Relaxed structures from a DFT study of the reaction Al (adatom) + Si (top layer) → Al (top layer) + Si (adatom) (incorporation of an adatom) on clean Si(001)-2×1, strained by +1.5% in its plane

They can include metastable forms and reference structures, such as a clean host or a free molecule. Learned potentials proposed many of the starting structures, and made any amorphous part.

A slab (AlH32Si112, net moment 1 μB), relaxed in r2SCAN+rVV10 with the first 64 atoms held:
145
Lattice="15.6054 0 0 0 15.6054 0 0 0 25" pbc="T T F"
H 1.951 0.807 6
H 5.852 0.807 6
H 9.753 0.807 6
H 13.655 0.807 6
H 1.951 3.094 6
H 5.852 3.094 6
H 9.753 3.094 6
H 13.655 3.094 6
H 1.951 4.708 6
H 5.852 4.708 6
H 9.753 4.708 6
H 13.655 4.708 6
H 1.951 6.996 6
H 5.852 6.996 6
H 9.753 6.996 6
H 13.655 6.996 6
H 1.951 8.61 6
H 5.852 8.61 6
H 9.753 8.61 6
H 13.655 8.61 6
H 1.951 10.897 6
H 5.852 10.897 6
H 9.753 10.897 6
H 13.655 10.897 6
H 1.951 12.511 6
H 5.852 12.511 6
H 9.753 12.511 6
H 13.655 12.511 6
H 1.951 14.798 6
H 5.852 14.798 6
H 9.753 14.798 6
H 13.655 14.798 6
Si 1.951 1.951 6.955
Si 5.852 1.951 6.955
Si 9.753 1.951 6.955
Si 13.655 1.951 6.955
Si 1.951 5.852 6.955
Si 5.852 5.852 6.955
Si 9.753 5.852 6.955
Si 13.655 5.852 6.955
Si 1.951 9.753 6.955
Si 5.852 9.753 6.955
Si 9.753 9.753 6.955
Si 13.655 9.753 6.955
Si 1.951 13.655 6.955
Si 5.852 13.655 6.955
Si 9.753 13.655 6.955
Si 13.655 13.655 6.955
Si 0 1.951 8.3
Si 3.901 1.951 8.3
Si 7.803 1.951 8.3
Si 11.704 1.951 8.3
Si 0 5.852 8.3
Si 3.901 5.852 8.3
Si 7.803 5.852 8.3
Si 11.704 5.852 8.3
Si 0 9.753 8.3
Si 3.901 9.753 8.3
Si 7.803 9.753 8.3
Si 11.704 9.753 8.3
Si 0 13.655 8.3
Si 3.901 13.655 8.3
Si 7.803 13.655 8.3
Si 11.704 13.655 8.3
Si 7.779 0.002 9.639
Si 11.772 0 9.64
Si 7.756 3.903 9.639
Si 15.556 3.906 9.646
Si 3.956 7.804 9.643
Si 11.733 7.787 9.632
Si 15.591 7.804 9.634
Si 3.926 11.709 9.64
Si 7.756 11.706 9.637
Si 11.706 11.715 9.629
Si 15.565 11.705 9.638
Si 15.592 15.6 9.646
Si 3.901 3.906 9.65
Si 11.732 3.907 9.655
Si 7.798 7.795 9.654
Si 3.934 15.595 9.652
Si 1.913 3.931 10.924
Si 9.733 3.923 10.897
Si 1.974 7.808 10.893
Si 9.782 7.797 10.934
Si 1.942 11.705 10.897
Si 9.729 11.69 10.896
Si 1.956 15.582 10.928
Si 9.783 15.599 10.868
Si 13.657 7.779 11.026
Si 13.621 11.733 11.03
Si 5.828 3.894 11.061
Si 13.651 3.915 11.101
Si 5.882 7.81 11.075
Si 5.842 11.711 11.068
Si 5.863 15.592 11.074
Si 13.694 15.595 11.091
Si 1.934 1.955 12.199
Si 9.774 1.954 12.167
Si 1.903 5.895 12.244
Si 2.018 9.756 12.188
Si 9.743 9.762 12.239
Si 9.763 13.661 12.185
Si 9.745 5.826 12.277
Si 13.577 9.758 12.323
Si 1.948 13.618 12.253
Si 5.853 5.839 12.44
Si 5.816 1.94 12.452
Si 13.678 1.945 12.474
Si 13.69 5.878 12.496
Si 5.93 9.769 12.453
Si 13.66 13.638 12.493
Si 5.862 13.654 12.48
Si 0.025 9.741 13.449
Si 11.614 1.843 13.683
Si 3.769 1.861 13.708
Si 7.885 1.928 13.653
Si 0.117 2.047 13.73
Si 7.843 5.833 13.743
Si 3.814 5.896 13.681
Si 11.638 9.642 13.724
Si 3.881 9.761 13.653
Si 7.925 13.543 13.714
Si 3.803 13.71 13.716
Si 11.593 13.752 13.703
Si 0.117 5.9 13.806
Si 11.668 6.041 13.763
Si 7.924 9.868 13.756
Si 0.092 13.511 13.792
Si 2.874 3.901 14.441
Si 10.903 3.95 14.424
Si 10.725 11.686 14.42
Si 8.837 15.552 14.428
Si 0.997 15.585 14.462
Si 8.607 3.871 14.719
Al 8.905 7.836 14.658
Si 3.159 7.849 14.801
Si 3.21 11.697 14.764
Si 0.785 7.955 14.896
Si 0.848 11.511 14.91
Si 11.064 0.003 15.128
Si 0.663 3.938 15.086
Si 8.501 11.725 15.126
Si 3.221 15.592 15.054
Si 11.312 7.847 15.255
Si 15.141 9.758 15.817

A slab (AlH32Si112, net moment 1 μB), relaxed in r2SCAN+rVV10 with the first 64 atoms held:
145
Lattice="15.6054 0 0 0 15.6054 0 0 0 25" pbc="T T F"
H 1.951 0.807 6
H 5.852 0.807 6
H 9.753 0.807 6
H 13.655 0.807 6
H 1.951 3.094 6
H 5.852 3.094 6
H 9.753 3.094 6
H 13.655 3.094 6
H 1.951 4.708 6
H 5.852 4.708 6
H 9.753 4.708 6
H 13.655 4.708 6
H 1.951 6.996 6
H 5.852 6.996 6
H 9.753 6.996 6
H 13.655 6.996 6
H 1.951 8.61 6
H 5.852 8.61 6
H 9.753 8.61 6
H 13.655 8.61 6
H 1.951 10.897 6
H 5.852 10.897 6
H 9.753 10.897 6
H 13.655 10.897 6
H 1.951 12.511 6
H 5.852 12.511 6
H 9.753 12.511 6
H 13.655 12.511 6
H 1.951 14.798 6
H 5.852 14.798 6
H 9.753 14.798 6
H 13.655 14.798 6
Si 1.951 1.951 6.955
Si 5.852 1.951 6.955
Si 9.753 1.951 6.955
Si 13.655 1.951 6.955
Si 1.951 5.852 6.955
Si 5.852 5.852 6.955
Si 9.753 5.852 6.955
Si 13.655 5.852 6.955
Si 1.951 9.753 6.955
Si 5.852 9.753 6.955
Si 9.753 9.753 6.955
Si 13.655 9.753 6.955
Si 1.951 13.655 6.955
Si 5.852 13.655 6.955
Si 9.753 13.655 6.955
Si 13.655 13.655 6.955
Si 0 1.951 8.3
Si 3.901 1.951 8.3
Si 7.803 1.951 8.3
Si 11.704 1.951 8.3
Si 0 5.852 8.3
Si 3.901 5.852 8.3
Si 7.803 5.852 8.3
Si 11.704 5.852 8.3
Si 0 9.753 8.3
Si 3.901 9.753 8.3
Si 7.803 9.753 8.3
Si 11.704 9.753 8.3
Si 0 13.655 8.3
Si 3.901 13.655 8.3
Si 7.803 13.655 8.3
Si 11.704 13.655 8.3
Si 11.762 0.005 9.648
Si 3.905 3.894 9.63
Si 7.744 3.9 9.642
Si 11.716 3.901 9.64
Si 15.558 3.89 9.617
Si -0.001 7.813 9.624
Si 3.961 7.807 9.635
Si 7.783 7.807 9.649
Si 11.746 7.803 9.648
Si 3.917 11.707 9.641
Si 15.542 11.704 9.64
Si 3.96 15.604 9.634
Si 7.799 0.006 9.656
Si 15.581 0.003 9.651
Si 7.762 11.694 9.663
Si 11.717 11.699 9.655
Si 1.982 -0.001 10.877
Si 9.794 0.022 10.918
Si 1.915 3.898 10.875
Si 9.723 3.901 10.897
Si 1.983 7.805 10.876
Si 9.764 7.81 10.917
Si 1.918 11.707 10.877
Si 9.744 11.668 10.941
Si 13.652 3.872 11.038
Si 13.699 7.834 11.039
Si 13.671 0.013 11.106
Si 5.805 3.885 11.059
Si 5.868 7.815 11.084
Si 5.822 11.708 11.084
Si 13.627 11.708 11.093
Si 5.873 15.597 11.078
Si 1.947 1.949 12.185
Si 9.801 1.982 12.246
Si 9.656 5.844 12.198
Si 1.925 5.851 12.177
Si 1.95 9.756 12.183
Si 1.952 13.656 12.187
Si 9.774 13.655 12.2
Si 13.722 5.852 12.336
Si 9.749 9.718 12.303
Si 5.77 5.832 12.426
Si 5.82 1.94 12.465
Si 13.646 1.971 12.51
Si 5.84 9.773 12.488
Si 13.67 9.753 12.486
Si 5.853 13.657 12.488
Si 13.658 13.659 12.492
Si 11.659 5.859 13.447
Si 3.772 1.844 13.719
Si 7.885 1.96 13.688
Si 0.116 2.061 13.712
Si 0.086 5.747 13.697
Si 7.776 5.756 13.67
Si 3.747 5.951 13.696
Si 3.776 9.649 13.713
Si 0.123 9.862 13.709
Si 0.12 13.556 13.715
Si 7.932 13.582 13.707
Si 3.784 13.757 13.717
Si 11.598 13.751 13.726
Si 11.599 1.974 13.801
Si 11.661 9.604 13.813
Si 7.859 9.891 13.773
Si 0.994 0.006 14.443
Si 2.876 3.898 14.429
Si 0.974 7.797 14.425
Si 2.897 11.703 14.438
Si 8.842 15.593 14.446
Si 10.727 11.681 14.472
Al 8.659 7.782 14.596
Si 8.581 3.895 14.796
Si 10.958 4.032 14.902
Si 11.065 7.603 15.018
Si 11.055 0.026 15.104
Si 0.648 3.912 15.126
Si 3.203 7.794 15.119
Si 0.67 11.707 15.134
Si 8.503 11.749 15.085
Si 3.223 15.603 15.136
Si 12.351 5.74 15.777

A slab (AlH32Si112, net moment 1 μB), relaxed in r2SCAN+rVV10 with the first 64 atoms held:
145
Lattice="15.6054 0 0 0 15.6054 0 0 0 25" pbc="T T F"
H 1.951 0.807 6
H 5.852 0.807 6
H 9.753 0.807 6
H 13.655 0.807 6
H 1.951 3.094 6
H 5.852 3.094 6
H 9.753 3.094 6
H 13.655 3.094 6
H 1.951 4.708 6
H 5.852 4.708 6
H 9.753 4.708 6
H 13.655 4.708 6
H 1.951 6.996 6
H 5.852 6.996 6
H 9.753 6.996 6
H 13.655 6.996 6
H 1.951 8.61 6
H 5.852 8.61 6
H 9.753 8.61 6
H 13.655 8.61 6
H 1.951 10.897 6
H 5.852 10.897 6
H 9.753 10.897 6
H 13.655 10.897 6
H 1.951 12.511 6
H 5.852 12.511 6
H 9.753 12.511 6
H 13.655 12.511 6
H 1.951 14.798 6
H 5.852 14.798 6
H 9.753 14.798 6
H 13.655 14.798 6
Si 1.951 1.951 6.955
Si 5.852 1.951 6.955
Si 9.753 1.951 6.955
Si 13.655 1.951 6.955
Si 1.951 5.852 6.955
Si 5.852 5.852 6.955
Si 9.753 5.852 6.955
Si 13.655 5.852 6.955
Si 1.951 9.753 6.955
Si 5.852 9.753 6.955
Si 9.753 9.753 6.955
Si 13.655 9.753 6.955
Si 1.951 13.655 6.955
Si 5.852 13.655 6.955
Si 9.753 13.655 6.955
Si 13.655 13.655 6.955
Si 0 1.951 8.3
Si 3.901 1.951 8.3
Si 7.803 1.951 8.3
Si 11.704 1.951 8.3
Si 0 5.852 8.3
Si 3.901 5.852 8.3
Si 7.803 5.852 8.3
Si 11.704 5.852 8.3
Si 0 9.753 8.3
Si 3.901 9.753 8.3
Si 7.803 9.753 8.3
Si 11.704 9.753 8.3
Si 0 13.655 8.3
Si 3.901 13.655 8.3
Si 7.803 13.655 8.3
Si 11.704 13.655 8.3
Si 7.778 -0.001 9.629
Si 3.901 3.91 9.622
Si 7.75 3.905 9.638
Si 11.723 3.907 9.643
Si 15.554 3.907 9.624
Si 3.971 7.801 9.642
Si 15.59 7.805 9.641
Si 15.551 11.705 9.633
Si 3.937 15.596 9.611
Si 11.755 15.604 9.64
Si 15.591 15.603 9.632
Si 7.8 7.787 9.668
Si 11.742 7.792 9.672
Si 3.932 11.71 9.652
Si 7.771 11.707 9.665
Si 11.71 11.709 9.661
Si 1.977 -0.001 10.874
Si 1.919 3.906 10.875
Si 9.732 3.909 10.894
Si 1.986 7.808 10.875
Si 1.924 11.705 10.876
Si 9.765 15.578 10.879
Si 5.803 3.931 11.038
Si 9.772 7.753 10.976
Si 9.738 11.699 10.96
Si 5.84 15.58 11.024
Si 13.649 3.925 11.058
Si 5.884 7.8 11.099
Si 13.687 7.817 11.087
Si 5.846 11.719 11.105
Si 13.641 11.703 11.075
Si 13.689 15.6 11.066
Si 9.797 1.934 12.135
Si 1.964 1.952 12.175
Si 1.953 5.857 12.179
Si 1.952 9.756 12.188
Si 1.957 13.656 12.182
Si 5.764 1.945 12.329
Si 9.713 5.758 12.339
Si 9.752 9.733 12.263
Si 9.738 13.681 12.266
Si 13.737 1.967 12.412
Si 5.841 5.836 12.492
Si 13.684 5.861 12.474
Si 5.852 9.761 12.485
Si 13.65 9.769 12.487
Si 5.853 13.691 12.501
Si 13.689 13.656 12.465
Si 7.824 1.929 13.443
Si 11.679 1.97 13.58
Si 3.799 1.852 13.697
Si 0.145 2.061 13.703
Si 0.133 5.756 13.71
Si 3.779 5.965 13.706
Si 3.787 9.655 13.709
Si 11.604 9.655 13.741
Si 0.114 9.862 13.71
Si 0.132 13.554 13.713
Si 11.643 13.704 13.702
Si 3.783 13.772 13.713
Si 7.823 5.741 13.843
Si 11.694 6.069 13.808
Si 7.877 9.781 13.752
Si 7.9 13.795 13.787
Si 1.013 0.004 14.431
Si 2.917 3.906 14.424
Si 10.862 3.998 14.378
Si 1.001 7.814 14.439
Si 2.912 11.711 14.436
Al 8.91 7.768 14.697
Si 10.919 11.707 14.678
Si 8.631 11.769 14.719
Si 11.015 0.082 14.816
Si 8.645 0.182 14.89
Si 8.565 3.733 14.861
Si 3.242 0.016 15.126
Si 0.69 3.905 15.125
Si 3.231 7.81 15.128
Si 0.684 11.706 15.125
Si 11.308 7.858 15.282
Si 7.378 1.938 15.83

A slab (AlH32Si112, net moment 1 μB), relaxed in r2SCAN+rVV10 with the first 64 atoms held:
145
Lattice="15.6054 0 0 0 15.6054 0 0 0 25" pbc="T T F"
H 1.951 0.807 6
H 5.852 0.807 6
H 9.753 0.807 6
H 13.655 0.807 6
H 1.951 3.094 6
H 5.852 3.094 6
H 9.753 3.094 6
H 13.655 3.094 6
H 1.951 4.708 6
H 5.852 4.708 6
H 9.753 4.708 6
H 13.655 4.708 6
H 1.951 6.996 6
H 5.852 6.996 6
H 9.753 6.996 6
H 13.655 6.996 6
H 1.951 8.61 6
H 5.852 8.61 6
H 9.753 8.61 6
H 13.655 8.61 6
H 1.951 10.897 6
H 5.852 10.897 6
H 9.753 10.897 6
H 13.655 10.897 6
H 1.951 12.511 6
H 5.852 12.511 6
H 9.753 12.511 6
H 13.655 12.511 6
H 1.951 14.798 6
H 5.852 14.798 6
H 9.753 14.798 6
H 13.655 14.798 6
Si 1.951 1.951 6.955
Si 5.852 1.951 6.955
Si 9.753 1.951 6.955
Si 13.655 1.951 6.955
Si 1.951 5.852 6.955
Si 5.852 5.852 6.955
Si 9.753 5.852 6.955
Si 13.655 5.852 6.955
Si 1.951 9.753 6.955
Si 5.852 9.753 6.955
Si 9.753 9.753 6.955
Si 13.655 9.753 6.955
Si 1.951 13.655 6.955
Si 5.852 13.655 6.955
Si 9.753 13.655 6.955
Si 13.655 13.655 6.955
Si 0 1.951 8.3
Si 3.901 1.951 8.3
Si 7.803 1.951 8.3
Si 11.704 1.951 8.3
Si 0 5.852 8.3
Si 3.901 5.852 8.3
Si 7.803 5.852 8.3
Si 11.704 5.852 8.3
Si 0 9.753 8.3
Si 3.901 9.753 8.3
Si 7.803 9.753 8.3
Si 11.704 9.753 8.3
Si 0 13.655 8.3
Si 3.901 13.655 8.3
Si 7.803 13.655 8.3
Si 11.704 13.655 8.3
Si 3.916 0.002 9.638
Si 7.75 0 9.642
Si 11.722 0.001 9.635
Si 15.565 0.012 9.613
Si 3.948 3.897 9.624
Si 15.575 3.896 9.649
Si 3.925 7.802 9.647
Si 15.541 7.805 9.64
Si 3.945 11.706 9.621
Si 7.779 11.7 9.645
Si 15.6 11.696 9.62
Si 7.805 3.898 9.664
Si 11.747 3.901 9.661
Si 7.774 7.81 9.667
Si 11.721 7.805 9.657
Si 11.736 11.701 9.651
Si 1.921 0.003 10.876
Si 1.975 3.899 10.873
Si 1.92 7.801 10.876
Si 1.977 11.705 10.873
Si 9.751 11.688 10.927
Si 9.732 15.603 10.89
Si 13.661 0.033 11.029
Si 9.788 3.903 10.964
Si 9.754 7.828 10.953
Si 5.845 11.708 11.049
Si 13.697 11.682 11.031
Si 5.821 0.002 11.074
Si 5.857 3.89 11.053
Si 13.669 3.887 11.104
Si 5.838 7.802 11.093
Si 13.631 7.808 11.098
Si 9.806 1.909 12.25
Si 1.947 1.952 12.184
Si 1.947 5.848 12.18
Si 1.945 9.754 12.178
Si 1.933 13.656 12.179
Si 9.687 13.658 12.193
Si 9.78 5.879 12.278
Si 9.767 9.773 12.303
Si 13.734 13.664 12.324
Si 5.788 13.65 12.445
Si 13.647 1.925 12.508
Si 5.82 1.956 12.463
Si 5.818 5.818 12.451
Si 13.663 5.844 12.483
Si 5.813 9.781 12.455
Si 13.663 9.78 12.485
Si 11.685 13.662 13.451
Si 0.116 1.84 13.711
Si 7.88 1.883 13.686
Si 3.772 2.056 13.717
Si 3.773 5.739 13.706
Si 7.832 5.789 13.728
Si 0.119 5.948 13.706
Si 0.117 9.652 13.702
Si 7.828 9.836 13.722
Si 3.768 9.871 13.706
Si 3.754 13.55 13.704
Si 7.83 13.677 13.666
Si 0.092 13.757 13.696
Si 11.604 1.893 13.806
Si 11.641 5.819 13.761
Si 11.649 9.84 13.797
Si 2.884 0 14.431
Si 8.871 3.844 14.418
Si 0.994 3.894 14.44
Si 2.91 7.805 14.424
Si 0.978 11.71 14.428
Al 8.75 7.815 14.659
Si 8.547 11.772 14.784
Si 8.555 15.566 14.814
Si 11.174 7.82 14.94
Si 10.922 11.872 14.903
Si 10.933 15.449 14.909
Si 3.223 3.901 15.136
Si 11.079 3.873 15.054
Si 0.683 7.801 15.11
Si 3.206 11.712 15.131
Si 0.655 15.594 15.121
Si 12.191 13.655 15.816

A slab (AlH32Si112, net moment 1 μB), relaxed in r2SCAN+rVV10 with the first 64 atoms held:
145
Lattice="15.6054 0 0 0 15.6054 0 0 0 25" pbc="T T F"
H 1.951 0.807 6
H 5.852 0.807 6
H 9.753 0.807 6
H 13.655 0.807 6
H 1.951 3.094 6
H 5.852 3.094 6
H 9.753 3.094 6
H 13.655 3.094 6
H 1.951 4.708 6
H 5.852 4.708 6
H 9.753 4.708 6
H 13.655 4.708 6
H 1.951 6.996 6
H 5.852 6.996 6
H 9.753 6.996 6
H 13.655 6.996 6
H 1.951 8.61 6
H 5.852 8.61 6
H 9.753 8.61 6
H 13.655 8.61 6
H 1.951 10.897 6
H 5.852 10.897 6
H 9.753 10.897 6
H 13.655 10.897 6
H 1.951 12.511 6
H 5.852 12.511 6
H 9.753 12.511 6
H 13.655 12.511 6
H 1.951 14.798 6
H 5.852 14.798 6
H 9.753 14.798 6
H 13.655 14.798 6
Si 1.951 1.951 6.955
Si 5.852 1.951 6.955
Si 9.753 1.951 6.955
Si 13.655 1.951 6.955
Si 1.951 5.852 6.955
Si 5.852 5.852 6.955
Si 9.753 5.852 6.955
Si 13.655 5.852 6.955
Si 1.951 9.753 6.955
Si 5.852 9.753 6.955
Si 9.753 9.753 6.955
Si 13.655 9.753 6.955
Si 1.951 13.655 6.955
Si 5.852 13.655 6.955
Si 9.753 13.655 6.955
Si 13.655 13.655 6.955
Si 0 1.951 8.3
Si 3.901 1.951 8.3
Si 7.803 1.951 8.3
Si 11.704 1.951 8.3
Si 0 5.852 8.3
Si 3.901 5.852 8.3
Si 7.803 5.852 8.3
Si 11.704 5.852 8.3
Si 0 9.753 8.3
Si 3.901 9.753 8.3
Si 7.803 9.753 8.3
Si 11.704 9.753 8.3
Si 0 13.655 8.3
Si 3.901 13.655 8.3
Si 7.803 13.655 8.3
Si 11.704 13.655 8.3
Si 3.914 0.002 9.65
Si 11.726 0.001 9.648
Si 15.551 0.002 9.641
Si 3.947 3.898 9.635
Si 7.792 3.9 9.644
Si 11.747 3.9 9.638
Si 15.592 3.898 9.641
Si 3.928 7.801 9.645
Si 7.755 7.803 9.65
Si 11.718 7.805 9.649
Si 15.552 7.803 9.636
Si 3.953 11.709 9.629
Si 11.752 11.702 9.647
Si 15.586 11.709 9.634
Si 7.741 15.603 9.632
Si 7.787 11.701 9.653
Si 1.917 0.017 10.899
Si 9.72 -0.001 10.872
Si 1.974 3.916 10.899
Si 9.778 3.916 10.913
Si 1.928 7.801 10.877
Si 9.731 7.803 10.914
Si 1.974 11.713 10.87
Si 9.778 11.687 10.917
Si 13.642 0.005 11.092
Si 5.869 3.87 11.053
Si 13.674 3.877 11.052
Si 5.837 7.794 11.093
Si 13.639 7.804 11.074
Si 5.859 11.714 11.072
Si 13.684 11.718 11.071
Si 5.832 15.597 11.081
Si 9.761 1.942 12.193
Si 1.968 1.97 12.218
Si 1.977 5.871 12.206
Si 9.771 5.867 12.249
Si 1.978 9.756 12.162
Si 1.965 13.659 12.193
Si 9.757 13.661 12.194
Si 9.774 9.735 12.254
Si 5.823 5.8 12.436
Si 13.63 5.818 12.416
Si 5.868 1.934 12.473
Si 13.676 1.956 12.49
Si 5.802 9.774 12.463
Si 13.657 9.772 12.455
Si 5.858 13.654 12.485
Si 13.668 13.66 12.483
Si 7.923 1.803 13.723
Si 0.132 1.904 13.749
Si 11.608 2.038 13.71
Si 3.827 2.065 13.72
Si 3.795 5.772 13.704
Si 7.833 5.775 13.71
Si 11.632 5.789 13.719
Si 0.057 5.892 13.651
Si 0.13 9.756 13.658
Si 3.738 9.84 13.713
Si 7.83 9.816 13.718
Si 11.637 9.808 13.73
Si 3.798 13.56 13.719
Si 11.605 13.567 13.711
Si 0.127 13.778 13.721
Si 7.92 13.792 13.727
Si 2.944 0.022 14.433
Si 10.716 0 14.447
Si 8.855 3.816 14.4
Si 8.851 11.777 14.403
Si 1.059 3.944 14.503
Si 1.054 11.754 14.459
Al 8.815 7.794 14.613
Si 0.65 7.798 14.888
Si 3.29 7.789 14.855
Si 11.228 7.796 14.886
Si 0.712 0.026 15.113
Si 11.071 3.902 15.093
Si 3.274 11.704 15.145
Si 11.068 11.701 15.093
Si 3.313 3.924 15.177
Si 8.483 15.602 15.165
Si 1.992 6.739 16.416

A slab (AlH32Si112, net moment 1 μB), relaxed in r2SCAN+rVV10 with the first 64 atoms held:
145
Lattice="15.6054 0 0 0 15.6054 0 0 0 25" pbc="T T F"
H 1.951 0.807 6
H 5.852 0.807 6
H 9.753 0.807 6
H 13.655 0.807 6
H 1.951 3.094 6
H 5.852 3.094 6
H 9.753 3.094 6
H 13.655 3.094 6
H 1.951 4.708 6
H 5.852 4.708 6
H 9.753 4.708 6
H 13.655 4.708 6
H 1.951 6.996 6
H 5.852 6.996 6
H 9.753 6.996 6
H 13.655 6.996 6
H 1.951 8.61 6
H 5.852 8.61 6
H 9.753 8.61 6
H 13.655 8.61 6
H 1.951 10.897 6
H 5.852 10.897 6
H 9.753 10.897 6
H 13.655 10.897 6
H 1.951 12.511 6
H 5.852 12.511 6
H 9.753 12.511 6
H 13.655 12.511 6
H 1.951 14.798 6
H 5.852 14.798 6
H 9.753 14.798 6
H 13.655 14.798 6
Si 1.951 1.951 6.955
Si 5.852 1.951 6.955
Si 9.753 1.951 6.955
Si 13.655 1.951 6.955
Si 1.951 5.852 6.955
Si 5.852 5.852 6.955
Si 9.753 5.852 6.955
Si 13.655 5.852 6.955
Si 1.951 9.753 6.955
Si 5.852 9.753 6.955
Si 9.753 9.753 6.955
Si 13.655 9.753 6.955
Si 1.951 13.655 6.955
Si 5.852 13.655 6.955
Si 9.753 13.655 6.955
Si 13.655 13.655 6.955
Si 0 1.951 8.3
Si 3.901 1.951 8.3
Si 7.803 1.951 8.3
Si 11.704 1.951 8.3
Si 0 5.852 8.3
Si 3.901 5.852 8.3
Si 7.803 5.852 8.3
Si 11.704 5.852 8.3
Si 0 9.753 8.3
Si 3.901 9.753 8.3
Si 7.803 9.753 8.3
Si 11.704 9.753 8.3
Si 0 13.655 8.3
Si 3.901 13.655 8.3
Si 7.803 13.655 8.3
Si 11.704 13.655 8.3
Si 3.914 0.001 9.643
Si 11.726 0 9.639
Si 3.968 3.901 9.637
Si 15.595 3.895 9.638
Si 3.919 7.797 9.638
Si 15.552 7.797 9.626
Si 3.951 11.712 9.626
Si 7.785 11.704 9.644
Si 11.752 11.705 9.644
Si 15.588 11.71 9.637
Si 7.745 15.602 9.641
Si 15.538 15.6 9.643
Si 7.796 3.906 9.655
Si 11.749 3.908 9.656
Si 7.758 7.803 9.65
Si 11.715 7.801 9.652
Si 1.914 -0.001 10.879
Si 9.736 0 10.876
Si 1.988 3.896 10.876
Si 9.775 3.942 10.937
Si 1.921 7.797 10.873
Si 9.729 7.812 10.926
Si 1.978 11.707 10.875
Si 9.774 11.696 10.903
Si 5.822 0.011 11.085
Si 5.88 3.907 11.087
Si 13.689 3.88 11.073
Si 5.826 7.786 11.073
Si 13.648 7.779 11.062
Si 5.857 11.726 11.061
Si 13.68 11.707 11.072
Si 13.62 15.586 11.098
Si 1.952 1.948 12.188
Si 9.746 1.951 12.189
Si 1.961 5.847 12.181
Si 1.947 9.751 12.173
Si 9.764 9.76 12.235
Si 1.94 13.654 12.187
Si 9.722 13.658 12.19
Si 9.769 5.894 12.293
Si 13.703 9.744 12.422
Si 5.785 9.762 12.408
Si 13.659 1.932 12.483
Si 5.852 1.96 12.486
Si 5.865 5.848 12.495
Si 13.688 5.821 12.455
Si 13.633 13.631 12.511
Si 5.841 13.671 12.481
Si 7.813 9.889 13.617
Si 0.118 1.84 13.717
Si 7.917 1.875 13.716
Si 11.588 2.003 13.703
Si 3.785 2.052 13.717
Si 3.792 5.744 13.709
Si 11.666 5.76 13.711
Si 0.129 5.944 13.699
Si 0.124 9.643 13.698
Si 11.686 9.699 13.652
Si 3.77 9.861 13.697
Si 3.777 13.556 13.711
Si 0.108 13.75 13.723
Si 7.92 13.845 13.694
Si 7.877 5.956 13.826
Si 11.537 13.552 13.756
Si 2.9 0.001 14.444
Si 1.003 3.894 14.438
Si 8.829 3.915 14.407
Si 2.907 7.798 14.423
Si 0.997 11.697 14.435
Si 10.634 15.597 14.468
Al 8.856 8.04 14.831
Si 8.379 11.815 14.752
Si 11.27 7.752 14.872
Si 10.965 11.545 14.942
Si 3.231 3.901 15.13
Si 11.05 3.883 15.053
Si 0.68 7.795 15.112
Si 3.226 11.703 15.124
Si 0.67 15.601 15.135
Si 8.413 0.046 15.163
Si 9.396 10.552 16.362
